Relaxed structures from a DFT study of Cl on Se's site in free-standing monolayer 2H-WSe2

They can include metastable forms and reference structures, such as a clean host or a free molecule. Learned potentials proposed many of the starting structures, and made any amorphous part.

A slab (ClSe71W36, charge +2, net moment 1 μB), relaxed in r2SCAN+rVV10:
108
Lattice="19.7951 0 0 -9.8975 17.143 0 0 0 19" pbc="T T F"
Se -0.001 1.905 7.826
Se 3.3 1.915 7.828
Se 6.595 1.906 7.836
Se 9.897 1.91 7.838
Se 13.201 1.907 7.835
Se 16.496 1.914 7.827
Se -1.657 4.755 7.824
Se 1.658 4.754 7.823
Se 4.95 4.764 7.839
Se 8.251 4.763 7.84
Se 11.546 4.761 7.84
Se 14.844 4.764 7.841
Se -3.303 7.614 7.836
Se -0.001 7.613 7.838
Se 3.305 7.615 7.838
Se 6.599 7.616 7.839
Se 9.897 7.621 7.841
Se 13.198 7.618 7.839
Se -4.951 10.476 7.838
Se -1.647 10.473 7.835
Se 1.65 10.471 7.835
Se 4.95 10.476 7.838
Se 8.252 10.474 7.84
Se 11.545 10.473 7.841
Se -6.6 13.332 7.839
Se -3.303 13.331 7.835
Se -0.001 13.335 7.835
Se 3.305 13.332 7.834
Se 6.602 13.33 7.839
Se 9.897 13.333 7.838
Se -8.259 16.183 7.827
Se -4.955 16.195 7.833
Se -1.649 16.192 7.836
Se 1.651 16.19 7.836
Se 4.954 16.195 7.835
Se 8.26 16.184 7.826
W 3.282 0.006 9.496
W 6.594 0.001 9.502
W 9.899 0.005 9.503
W 13.199 0.005 9.502
W 16.515 0.005 9.496
W 1.656 2.863 9.485
W 4.948 2.86 9.506
W 8.243 2.857 9.505
W 11.553 2.854 9.505
W 14.849 2.857 9.507
W 18.137 2.862 9.484
W -3.293 5.709 9.506
W 0.002 5.692 9.495
W 3.292 5.708 9.506
W 6.6 5.713 9.507
W 9.9 5.717 9.508
W 13.193 5.715 9.508
W -4.948 8.571 9.505
W -1.657 8.566 9.502
W 1.655 8.565 9.502
W 4.952 8.571 9.506
W 8.245 8.57 9.508
W 11.55 8.568 9.508
W -3.297 11.425 9.503
W 0.003 11.429 9.501
W 3.296 11.427 9.503
W 6.603 11.424 9.506
W 9.898 11.433 9.508
W 13.193 11.427 9.506
W -8.25 14.286 9.507
W -4.951 14.292 9.502
W -1.655 14.285 9.501
W 1.655 14.282 9.501
W 4.953 14.29 9.502
W 8.251 14.289 9.507
W 9.897 17.136 9.486
Cl -0.002 1.907 11.046
Se 3.292 1.907 11.165
Se 6.595 1.902 11.172
Se 9.897 1.907 11.171
Se 13.2 1.903 11.174
Se 16.504 1.904 11.166
Se -1.645 4.753 11.168
Se 1.645 4.751 11.17
Se 4.948 4.764 11.174
Se 8.25 4.761 11.174
Se 11.546 4.759 11.174
Se 14.846 4.763 11.173
Se -3.3 7.616 11.173
Se -0.001 7.607 11.161
Se 3.301 7.617 11.171
Se 6.597 7.617 11.176
Se 9.897 7.621 11.175
Se 13.2 7.619 11.176
Se -4.949 10.478 11.172
Se -1.646 10.473 11.169
Se 1.648 10.471 11.17
Se 4.947 10.478 11.172
Se 8.25 10.476 11.175
Se 11.546 10.474 11.174
Se -6.596 13.334 11.171
Se -3.302 13.333 11.169
Se -0.001 13.335 11.167
Se 3.304 13.334 11.17
Se 6.598 13.332 11.17
Se 9.897 13.335 11.177
Se -8.255 16.196 11.167
Se -4.959 16.198 11.166
Se -1.65 16.191 11.167
Se 1.652 16.189 11.167
Se 4.959 16.198 11.164
Se 8.256 16.197 11.169

A slab (ClSe71W36, charge +1), relaxed in r2SCAN+rVV10:
108
Lattice="19.7951 0 0 -9.8975 17.143 0 0 0 19" pbc="T T F"
Se 0 1.904 7.825
Se 3.3 1.916 7.827
Se 6.598 1.908 7.838
Se 9.898 1.907 7.84
Se 13.197 1.908 7.839
Se 16.496 1.915 7.828
Se -1.659 4.757 7.827
Se 1.66 4.757 7.827
Se 4.952 4.764 7.841
Se 8.249 4.764 7.842
Se 11.547 4.763 7.842
Se 14.844 4.763 7.842
Se -3.302 7.617 7.839
Se 0 7.614 7.837
Se 3.303 7.617 7.839
Se 6.601 7.619 7.842
Se 9.898 7.619 7.844
Se 13.195 7.618 7.842
Se -4.95 10.474 7.84
Se -1.65 10.474 7.837
Se 1.651 10.474 7.837
Se 4.952 10.474 7.841
Se 8.25 10.474 7.842
Se 11.546 10.474 7.842
Se -6.601 13.331 7.839
Se -3.301 13.333 7.837
Se 0 13.333 7.837
Se 3.302 13.333 7.837
Se 6.602 13.331 7.839
Se 9.898 13.329 7.841
Se -8.257 16.184 7.828
Se -4.953 16.193 7.837
Se -1.651 16.192 7.836
Se 1.651 16.192 7.837
Se 4.954 16.192 7.837
Se 8.258 16.184 7.828
W 3.283 0.009 9.495
W 6.595 0.003 9.502
W 9.898 0 9.503
W 13.2 0.003 9.502
W 16.513 0.009 9.495
W 1.656 2.862 9.484
W 4.946 2.858 9.506
W 8.247 2.859 9.506
W 11.549 2.858 9.506
W 14.849 2.856 9.506
W 18.139 2.861 9.484
W -3.298 5.711 9.506
W 0 5.695 9.495
W 3.298 5.711 9.506
W 6.6 5.714 9.508
W 9.898 5.714 9.509
W 13.196 5.714 9.509
W -1.651 8.567 9.502
W 1.651 8.566 9.503
W 4.951 8.569 9.507
W 8.249 8.571 9.509
W 11.548 8.571 9.509
W 14.846 8.569 9.506
W -3.299 11.428 9.503
W 0.001 11.426 9.502
W 3.301 11.428 9.504
W 6.602 11.428 9.507
W 9.898 11.427 9.509
W 13.195 11.428 9.506
W -8.249 14.288 9.506
W -4.953 14.287 9.502
W -1.651 14.287 9.501
W 1.652 14.286 9.502
W 4.954 14.286 9.502
W 8.251 14.288 9.507
W 9.897 17.135 9.484
Cl 0 1.905 11.044
Se 3.291 1.907 11.164
Se 6.598 1.904 11.17
Se 9.898 1.904 11.17
Se 13.198 1.903 11.17
Se 16.505 1.906 11.165
Se -1.647 4.753 11.165
Se 1.647 4.753 11.165
Se 4.95 4.762 11.173
Se 8.249 4.761 11.174
Se 11.547 4.761 11.174
Se 14.846 4.762 11.173
Se -3.298 7.618 11.171
Se 0 7.607 11.163
Se 3.299 7.618 11.171
Se 6.599 7.619 11.175
Se 9.898 7.618 11.175
Se 13.197 7.619 11.175
Se -4.948 10.476 11.17
Se -1.649 10.474 11.168
Se 1.649 10.473 11.168
Se 4.949 10.476 11.171
Se 8.248 10.476 11.175
Se 11.548 10.476 11.174
Se -6.598 13.334 11.17
Se -3.301 13.335 11.167
Se 0 13.333 11.166
Se 3.301 13.335 11.168
Se 6.599 13.334 11.171
Se 9.899 13.332 11.173
Se -8.254 16.197 11.164
Se -4.959 16.196 11.162
Se -1.652 16.191 11.167
Se 1.652 16.191 11.167
Se 4.959 16.196 11.162
Se 8.255 16.197 11.165

A slab (ClSe71W36, net moment 1 μB), relaxed in r2SCAN+rVV10:
108
Lattice="19.7951 0 0 -9.8975 17.143 0 0 0 19" pbc="T T F"
Se 8.247 4.76 7.85
Se 11.549 4.76 7.85
Se -3.297 7.615 7.846
Se 0 7.611 7.849
Se 3.298 7.615 7.846
Se 6.597 7.614 7.844
Se 9.898 7.613 7.842
Se 13.199 7.614 7.844
Se -4.944 10.471 7.837
Se -1.648 10.473 7.841
Se 1.648 10.473 7.841
Se 4.945 10.471 7.837
Se 8.246 10.468 7.83
Se 11.55 10.468 7.83
Se -6.588 13.321 7.821
Se -3.295 13.334 7.836
Se 0 13.335 7.841
Se 3.296 13.334 7.836
Se 6.588 13.321 7.821
Se 9.898 13.324 7.817
Se -8.215 16.164 7.774
Se -4.947 16.198 7.839
Se -1.649 16.195 7.844
Se 1.649 16.195 7.844
Se 4.948 16.198 7.839
Se 8.215 16.163 7.773
Se 0.001 1.901 7.862
Se 3.284 1.927 7.852
Se 6.592 1.91 7.852
Se 9.898 1.907 7.851
Se 13.204 1.91 7.852
Se 16.512 1.927 7.852
Se -1.652 4.75 7.856
Se 1.653 4.75 7.856
Se 4.946 4.76 7.854
Se 14.85 4.76 7.854
W 9.897 17.063 9.384
W 3.282 0.007 9.492
W 6.597 0 9.51
W 9.898 -0.001 9.512
W 13.199 0 9.51
W 16.514 0.006 9.492
W -1.641 2.867 9.531
W 1.642 2.867 9.53
W 4.941 2.86 9.522
W 8.246 2.858 9.516
W 11.55 2.858 9.516
W 14.855 2.859 9.522
W -3.298 5.717 9.519
W 0 5.706 9.519
W 3.299 5.718 9.519
W 6.598 5.714 9.515
W 9.898 5.713 9.513
W 13.198 5.714 9.515
W -4.948 8.571 9.507
W -1.649 8.571 9.51
W 1.65 8.571 9.51
W 4.949 8.571 9.507
W 8.248 8.57 9.504
W 11.548 8.57 9.504
W -6.598 11.427 9.496
W -3.298 11.429 9.503
W 0 11.428 9.505
W 3.299 11.429 9.502
W 6.599 11.427 9.495
W 9.898 11.423 9.488
W -8.239 14.284 9.473
W -4.952 14.283 9.495
W -1.65 14.287 9.505
W 1.651 14.287 9.505
W 4.952 14.283 9.495
W 8.239 14.285 9.473
Se 9.898 13.339 11.136
Se -8.28 16.203 11.132
Se 8.28 16.202 11.133
Se 3.29 1.894 11.181
Se 6.596 1.901 11.179
Se 9.898 1.904 11.179
Se 13.2 1.901 11.18
Se 16.506 1.894 11.18
Cl 0.001 2.08 11.227
Se -1.654 4.775 11.189
Se 1.655 4.775 11.189
Se 4.95 4.765 11.185
Se 8.248 4.763 11.18
Se 11.547 4.763 11.18
Se 14.846 4.765 11.185
Se -3.3 7.627 11.178
Se 0 7.621 11.176
Se 3.301 7.627 11.178
Se 6.6 7.624 11.174
Se 9.898 7.623 11.172
Se 13.196 7.624 11.174
Se -4.951 10.481 11.166
Se -1.65 10.479 11.171
Se 1.651 10.479 11.171
Se 4.952 10.481 11.166
Se 8.251 10.481 11.162
Se 11.545 10.481 11.162
Se -6.607 13.337 11.156
Se -3.305 13.336 11.166
Se 0 13.334 11.169
Se 3.305 13.335 11.166
Se 6.607 13.337 11.156
Se -4.965 16.19 11.158
Se -1.652 16.188 11.175
Se 1.653 16.188 11.175
Se 4.966 16.19 11.158

A slab (ClSe71W36, net moment 1 μB), relaxed in r2SCAN+rVV10:
108
Lattice="19.7951 0 0 -9.8975 17.143 0 0 0 19" pbc="T T F"
Se 6.592 1.906 7.845
Se 9.889 1.904 7.837
Se 13.179 1.902 7.819
Se 16.455 1.89 7.773
Se -1.658 4.803 7.772
Se 8.241 4.763 7.843
Se 11.536 4.764 7.829
Se 14.836 4.767 7.816
Se -3.306 7.634 7.82
Se 0.006 7.616 7.838
Se 6.595 7.618 7.849
Se 9.891 7.622 7.842
Se 13.189 7.626 7.829
Se -4.953 10.483 7.836
Se -1.649 10.48 7.835
Se 1.652 10.475 7.843
Se 8.246 10.479 7.849
Se 11.542 10.481 7.843
Se -6.603 13.337 7.845
Se -3.303 13.337 7.84
Se -0.001 13.333 7.84
Se 3.301 13.331 7.843
Se -4.957 16.195 7.849
Se -1.655 16.191 7.84
Se 1.646 16.187 7.835
Se 4.953 16.186 7.838
Se -0.004 1.906 7.862
Se 3.289 1.913 7.857
Se 1.66 4.738 7.852
Se 4.944 4.76 7.854
Se 3.299 7.61 7.852
Se 4.949 10.475 7.851
Se 6.605 13.337 7.852
Se 9.897 13.337 7.853
Se -8.261 16.194 7.856
Se 8.274 16.192 7.852
W 18.076 2.897 9.384
W 0.012 0.001 9.531
W 3.291 0.004 9.52
W 6.596 0.001 9.51
W 9.896 -0.001 9.502
W 13.194 0.004 9.493
W 16.509 0.012 9.491
W 1.653 2.846 9.531
W 4.95 2.855 9.519
W 8.246 2.857 9.507
W 11.544 2.859 9.495
W 14.839 2.85 9.471
W -3.298 5.723 9.472
W -0.005 5.696 9.491
W 3.295 5.706 9.523
W 6.596 5.713 9.515
W 9.895 5.714 9.503
W 13.19 5.717 9.488
W -1.655 8.57 9.494
W 1.647 8.571 9.509
W 4.947 8.569 9.515
W 8.245 8.572 9.512
W 11.545 8.573 9.503
W 14.843 8.572 9.494
W -6.6 11.429 9.506
W -3.3 11.429 9.502
W -0.001 11.427 9.504
W 3.297 11.429 9.512
W 6.599 11.431 9.515
W 9.897 11.429 9.514
W -8.246 14.284 9.519
W -4.951 14.286 9.509
W -1.652 14.286 9.504
W 1.65 14.286 9.504
W 4.948 14.287 9.509
W 8.253 14.292 9.522
Se 16.521 1.927 11.131
Se -1.657 4.729 11.132
Se 14.85 4.759 11.135
Cl 0.151 1.816 11.228
Se 3.312 1.903 11.189
Se 6.605 1.902 11.178
Se 9.902 1.905 11.166
Se 13.203 1.91 11.155
Se 1.633 4.76 11.181
Se 4.95 4.761 11.185
Se 8.251 4.761 11.174
Se 11.551 4.762 11.161
Se -3.302 7.61 11.155
Se -0.011 7.605 11.158
Se 3.293 7.619 11.179
Se 6.598 7.619 11.179
Se 9.899 7.617 11.171
Se 13.198 7.615 11.161
Se -4.948 10.471 11.165
Se -1.652 10.47 11.165
Se 1.644 10.475 11.174
Se 4.946 10.477 11.178
Se 8.247 10.476 11.179
Se 11.549 10.473 11.173
Se -6.593 13.327 11.177
Se -3.298 13.331 11.17
Se -0.001 13.333 11.168
Se 3.297 13.338 11.174
Se 6.595 13.338 11.179
Se 9.898 13.331 11.185
Se -8.24 16.179 11.189
Se -4.948 16.189 11.176
Se -1.647 16.19 11.17
Se 1.653 16.195 11.165
Se 4.955 16.206 11.157
Se 8.241 16.204 11.18

A slab (ClSe71W36, net moment 1 μB), relaxed in r2SCAN+rVV10:
108
Lattice="19.7951 0 0 -9.8975 17.143 0 0 0 19" pbc="T T F"
Se 3.34 1.889 7.771
Se 6.616 1.901 7.819
Se 9.906 1.903 7.837
Se 13.202 1.904 7.845
Se 1.659 4.806 7.768
Se 4.96 4.766 7.814
Se 8.259 4.763 7.829
Se 11.554 4.762 7.843
Se -0.007 7.617 7.836
Se 3.307 7.635 7.819
Se 6.607 7.626 7.829
Se 9.905 7.622 7.843
Se -1.653 10.475 7.844
Se 1.649 10.48 7.835
Se 4.954 10.483 7.837
Se 8.254 10.48 7.845
Se -3.302 13.331 7.845
Se 0 13.333 7.842
Se 3.303 13.336 7.842
Se 6.603 13.336 7.847
Se -4.954 16.185 7.839
Se -1.647 16.186 7.836
Se 1.654 16.19 7.841
Se 4.957 16.193 7.85
Se 0.005 1.904 7.862
Se 16.506 1.912 7.856
Se -1.661 4.735 7.851
Se 14.85 4.759 7.853
Se -3.299 7.61 7.851
Se 13.2 7.618 7.85
Se -4.95 10.475 7.852
Se 11.549 10.478 7.852
Se -6.605 13.336 7.854
Se 9.899 13.336 7.856
Se -8.275 16.191 7.854
Se 8.261 16.192 7.857
W 1.72 2.901 9.379
W 3.285 0.011 9.492
W 6.6 0.004 9.494
W 9.899 -0.001 9.503
W 13.198 0 9.51
W 16.504 0.003 9.52
W 19.782 0 9.532
W 4.956 2.85 9.47
W 18.143 2.843 9.53
W 8.251 2.858 9.495
W 11.549 2.857 9.507
W 14.844 2.854 9.518
W -3.295 5.705 9.521
W 0.005 5.696 9.488
W 3.297 5.723 9.47
W 6.605 5.717 9.487
W 9.901 5.714 9.504
W 13.199 5.713 9.515
W -4.946 8.568 9.516
W -1.648 8.57 9.508
W 1.655 8.57 9.493
W 4.952 8.572 9.495
W 8.25 8.572 9.504
W 11.55 8.571 9.514
W -6.599 11.43 9.517
W -3.297 11.429 9.513
W 0.001 11.426 9.505
W 3.3 11.428 9.503
W 6.6 11.428 9.509
W 9.898 11.428 9.517
W -8.253 14.291 9.524
W -4.948 14.287 9.511
W -1.65 14.286 9.506
W 1.651 14.286 9.506
W 4.951 14.285 9.511
W 8.246 14.284 9.521
Se 3.273 1.928 11.128
Se 1.656 4.729 11.13
Se 4.945 4.758 11.133
Cl -0.153 1.816 11.232
Se 6.591 1.911 11.154
Se 9.893 1.905 11.166
Se 13.19 1.902 11.178
Se 16.482 1.903 11.188
Se -1.633 4.758 11.178
Se 8.244 4.761 11.161
Se 11.544 4.76 11.174
Se 14.845 4.76 11.184
Se -3.292 7.617 11.179
Se 0.011 7.603 11.156
Se 3.301 7.609 11.153
Se 6.597 7.613 11.161
Se 9.896 7.616 11.172
Se 13.198 7.617 11.18
Se -4.946 10.476 11.179
Se -1.644 10.474 11.175
Se 1.652 10.468 11.165
Se 4.947 10.47 11.167
Se 8.246 10.471 11.176
Se 11.548 10.474 11.182
Se -6.595 13.337 11.181
Se -3.297 13.337 11.176
Se 0.001 13.332 11.17
Se 3.298 13.33 11.171
Se 6.593 13.327 11.179
Se 9.896 13.33 11.187
Se -8.242 16.204 11.182
Se -4.956 16.207 11.159
Se -1.653 16.195 11.166
Se 1.647 16.189 11.171
Se 4.948 16.189 11.177
Se 8.239 16.178 11.191

A slab (ClSe71W36, charge -1), relaxed in r2SCAN+rVV10:
108
Lattice="19.7951 0 0 -9.8975 17.143 0 0 0 19" pbc="T T F"
Se 0.001 1.902 7.584
Se 6.59 1.906 7.821
Se 9.898 1.906 7.827
Se 13.206 1.906 7.82
Se 4.961 4.768 7.819
Se 8.25 4.761 7.831
Se 11.545 4.761 7.831
Se 14.834 4.768 7.818
Se -3.296 7.609 7.821
Se 0.001 7.593 7.817
Se 3.297 7.608 7.821
Se 6.6 7.62 7.831
Se 9.898 7.618 7.831
Se 13.196 7.62 7.831
Se -4.95 10.474 7.827
Se -1.649 10.467 7.826
Se 1.65 10.467 7.826
Se 4.951 10.474 7.827
Se 8.247 10.474 7.831
Se 11.549 10.474 7.831
Se -6.604 13.339 7.821
Se -3.305 13.336 7.826
Se 0.001 13.332 7.821
Se 3.307 13.336 7.826
Se 6.606 13.339 7.821
Se 9.898 13.319 7.819
Se -4.97 16.202 7.817
Se -1.656 16.194 7.826
Se 1.657 16.194 7.826
Se 4.971 16.202 7.817
Se 3.254 1.943 7.852
Se 16.543 1.944 7.851
Se -1.661 4.701 7.851
Se 1.661 4.701 7.851
Se -8.304 16.21 7.851
Se 8.305 16.21 7.851
W 3.282 0.009 9.481
W 6.582 0.002 9.487
W 9.898 0.001 9.488
W 13.214 0.002 9.487
W 16.514 0.01 9.481
W 0 0.221 9.469
W -1.455 2.744 9.469
W 1.456 2.745 9.469
W 4.966 2.886 9.491
W 8.243 2.85 9.492
W 11.553 2.85 9.492
W 14.83 2.887 9.49
W 0 5.692 9.481
W 3.334 5.712 9.491
W 6.6 5.714 9.494
W 9.898 5.714 9.495
W 13.196 5.714 9.494
W 16.461 5.712 9.491
W -4.94 8.568 9.492
W -1.643 8.554 9.487
W 1.644 8.554 9.487
W 4.942 8.568 9.492
W 8.249 8.57 9.495
W 11.547 8.571 9.495
W -6.596 11.435 9.492
W -3.301 11.426 9.488
W 0.001 11.427 9.486
W 3.302 11.426 9.488
W 6.597 11.435 9.492
W 9.898 11.427 9.494
W -4.959 14.298 9.487
W -1.65 14.285 9.486
W 1.651 14.285 9.486
W 4.96 14.298 9.487
W 8.267 14.256 9.491
W 11.53 14.256 9.491
Se 3.251 1.926 11.126
Se 16.544 1.926 11.126
Se -1.644 4.708 11.127
Se 1.644 4.708 11.127
Se -1.647 10.467 11.147
Se 1.648 10.467 11.147
Se -3.304 13.338 11.147
Se 0.001 13.332 11.15
Se 3.306 13.338 11.147
Se -8.29 16.22 11.127
Se -1.657 16.192 11.147
Se 1.658 16.192 11.147
Se 8.291 16.221 11.127
Se 6.589 1.901 11.159
Se 9.898 1.902 11.154
Se 13.208 1.901 11.159
Se 4.958 4.766 11.168
Se 8.249 4.758 11.158
Se 11.547 4.758 11.157
Se 14.838 4.766 11.167
Se -3.291 7.61 11.159
Se 0 7.588 11.151
Se 3.292 7.61 11.159
Se 6.596 7.62 11.158
Se 9.898 7.618 11.16
Se 13.2 7.62 11.157
Se -4.947 10.476 11.154
Se 4.948 10.476 11.154
Se 8.245 10.476 11.158
Se 11.551 10.476 11.158
Se -6.601 13.343 11.159
Se 6.602 13.343 11.159
Se 9.898 13.323 11.168
Se -4.974 16.204 11.152
Se 4.975 16.205 11.151
Cl 0.001 1.903 11.416

A slab (ClSe71W36, charge -1), relaxed in r2SCAN+rVV10:
108
Lattice="19.7951 0 0 -9.8975 17.143 0 0 0 19" pbc="T T F"
Se 0.002 1.908 7.584
Se 6.589 1.909 7.823
Se 9.898 1.908 7.829
Se 13.206 1.909 7.824
Se 4.961 4.77 7.82
Se 8.25 4.762 7.833
Se 11.546 4.762 7.834
Se 14.835 4.77 7.821
Se -3.296 7.611 7.823
Se 0 7.596 7.818
Se 3.297 7.61 7.822
Se 6.599 7.621 7.831
Se 9.898 7.619 7.832
Se 13.197 7.621 7.832
Se -4.95 10.476 7.827
Se -1.649 10.469 7.826
Se 1.65 10.47 7.826
Se 4.951 10.476 7.826
Se 8.247 10.475 7.83
Se 11.549 10.475 7.83
Se -6.604 13.341 7.82
Se -3.305 13.338 7.826
Se 0.001 13.335 7.821
Se 3.306 13.338 7.826
Se 6.606 13.341 7.82
Se 9.898 13.319 7.817
Se -4.97 16.205 7.817
Se -1.655 16.196 7.827
Se 1.656 16.196 7.827
Se 4.97 16.205 7.817
Se 3.255 1.944 7.851
Se 16.541 1.945 7.851
Se -1.661 4.704 7.852
Se 1.661 4.704 7.853
Se -8.306 16.212 7.852
Se 8.307 16.212 7.851
W 3.281 0.011 9.481
W 6.582 0.004 9.488
W 9.898 0.004 9.49
W 13.214 0.004 9.488
W 16.515 0.011 9.481
W 0 0.225 9.47
W -1.458 2.746 9.469
W 1.46 2.747 9.471
W 4.964 2.888 9.493
W 8.243 2.853 9.494
W 11.553 2.852 9.495
W 14.831 2.889 9.493
W 0 5.696 9.483
W 3.333 5.714 9.493
W 6.599 5.716 9.496
W 9.898 5.715 9.497
W 13.196 5.716 9.496
W 16.462 5.714 9.493
W -4.941 8.571 9.493
W -1.643 8.557 9.488
W 1.644 8.557 9.488
W 4.942 8.571 9.492
W 8.248 8.572 9.495
W 11.548 8.572 9.496
W -6.596 11.437 9.491
W -3.301 11.429 9.488
W 0 11.429 9.486
W 3.302 11.429 9.487
W 6.597 11.437 9.491
W 9.898 11.428 9.493
W -4.96 14.3 9.486
W -1.65 14.288 9.486
W 1.651 14.287 9.486
W 4.961 14.3 9.486
W 8.267 14.256 9.489
W 11.53 14.256 9.489
Se 3.252 1.925 11.129
Se 16.546 1.926 11.128
Se -1.644 4.71 11.127
Se 1.644 4.711 11.129
Se -1.647 10.47 11.147
Se 1.648 10.47 11.147
Se -3.305 13.34 11.147
Se 3.306 13.34 11.147
Se -8.292 16.221 11.126
Se -1.657 16.193 11.148
Se 1.658 16.193 11.148
Se 8.292 16.221 11.126
Se 6.587 1.903 11.161
Se 9.898 1.904 11.157
Se 13.209 1.903 11.161
Se 4.957 4.768 11.169
Se 8.248 4.76 11.16
Se 11.547 4.76 11.16
Se 14.839 4.768 11.17
Se -3.291 7.613 11.161
Se 0 7.592 11.153
Se 3.292 7.613 11.16
Se 6.596 7.623 11.158
Se 9.898 7.621 11.161
Se 13.2 7.623 11.159
Se -4.947 10.479 11.154
Se 4.948 10.479 11.154
Se 8.245 10.479 11.156
Se 11.55 10.479 11.157
Se -6.601 13.345 11.158
Se 0 13.335 11.15
Se 6.602 13.345 11.158
Se 9.898 13.324 11.166
Se -4.974 16.205 11.152
Se 4.976 16.206 11.152
Cl 0.002 1.908 11.416

A slab (ClSe71W36, charge -1), relaxed in r2SCAN+rVV10:
108
Lattice="19.7951 0 0 -9.8975 17.143 0 0 0 19" pbc="T T F"
Se 0.003 1.904 7.584
Se 6.591 1.907 7.823
Se 9.899 1.906 7.828
Se 13.208 1.907 7.823
Se 4.962 4.768 7.82
Se 8.251 4.761 7.832
Se 11.547 4.761 7.832
Se 14.836 4.769 7.82
Se -3.295 7.61 7.823
Se 0.001 7.594 7.818
Se 3.298 7.609 7.822
Se 6.601 7.62 7.832
Se 9.899 7.619 7.832
Se 13.198 7.621 7.832
Se -4.949 10.475 7.828
Se -1.648 10.468 7.828
Se 1.651 10.468 7.827
Se 4.952 10.475 7.828
Se 8.248 10.474 7.832
Se 11.55 10.475 7.832
Se -6.603 13.34 7.823
Se -3.304 13.337 7.828
Se 0.002 13.333 7.823
Se 3.307 13.337 7.828
Se 6.607 13.34 7.822
Se 9.899 13.319 7.819
Se -4.968 16.203 7.819
Se -1.654 16.194 7.828
Se 1.658 16.194 7.828
Se 4.972 16.203 7.818
Se 3.255 1.943 7.852
Se 16.544 1.944 7.852
Se -1.66 4.702 7.853
Se 1.662 4.703 7.851
Se -8.303 16.21 7.852
Se 8.306 16.21 7.851
W 3.283 0.01 9.482
W 6.583 0.002 9.489
W 9.899 0.002 9.49
W 13.216 0.002 9.488
W 16.516 0.01 9.482
W 0.001 0.222 9.47
W -1.454 2.744 9.47
W 1.459 2.747 9.47
W 4.966 2.887 9.492
W 8.244 2.851 9.493
W 11.554 2.851 9.493
W 14.832 2.888 9.492
W 0.002 5.693 9.482
W 3.335 5.713 9.492
W 6.601 5.714 9.495
W 9.899 5.714 9.497
W 13.197 5.715 9.496
W 16.462 5.713 9.492
W -4.939 8.569 9.493
W -1.642 8.555 9.488
W 1.645 8.555 9.488
W 4.943 8.569 9.493
W 8.25 8.571 9.496
W 11.548 8.571 9.497
W -6.594 11.436 9.493
W -3.3 11.427 9.49
W 0.002 11.427 9.487
W 3.303 11.427 9.489
W 6.598 11.436 9.493
W 9.899 11.427 9.495
W -4.958 14.299 9.489
W -1.649 14.286 9.488
W 1.652 14.286 9.487
W 4.961 14.299 9.488
W 8.268 14.256 9.492
W 11.53 14.256 9.492
Se 3.253 1.926 11.128
Se 16.546 1.926 11.128
Se -1.643 4.708 11.128
Se 1.646 4.709 11.128
Se -1.646 10.468 11.149
Se 1.649 10.468 11.148
Se -3.303 13.339 11.149
Se 3.307 13.339 11.148
Se -8.29 16.221 11.128
Se -1.656 16.193 11.149
Se 1.659 16.193 11.149
Se 8.293 16.221 11.128
Se 6.589 1.902 11.161
Se 9.899 1.903 11.156
Se 13.209 1.902 11.161
Se 4.959 4.766 11.169
Se 8.25 4.759 11.159
Se 11.548 4.758 11.159
Se 14.839 4.767 11.169
Se -3.29 7.611 11.161
Se 0.002 7.589 11.153
Se 3.293 7.611 11.16
Se 6.597 7.621 11.159
Se 9.899 7.619 11.162
Se 13.201 7.621 11.159
Se -4.946 10.477 11.156
Se 4.949 10.477 11.155
Se 8.246 10.477 11.159
Se 11.552 10.477 11.159
Se -6.6 13.344 11.161
Se 0.002 13.333 11.152
Se 6.603 13.344 11.16
Se 9.899 13.323 11.168
Se -4.973 16.205 11.153
Se 4.976 16.205 11.153
Cl 0.003 1.905 11.416
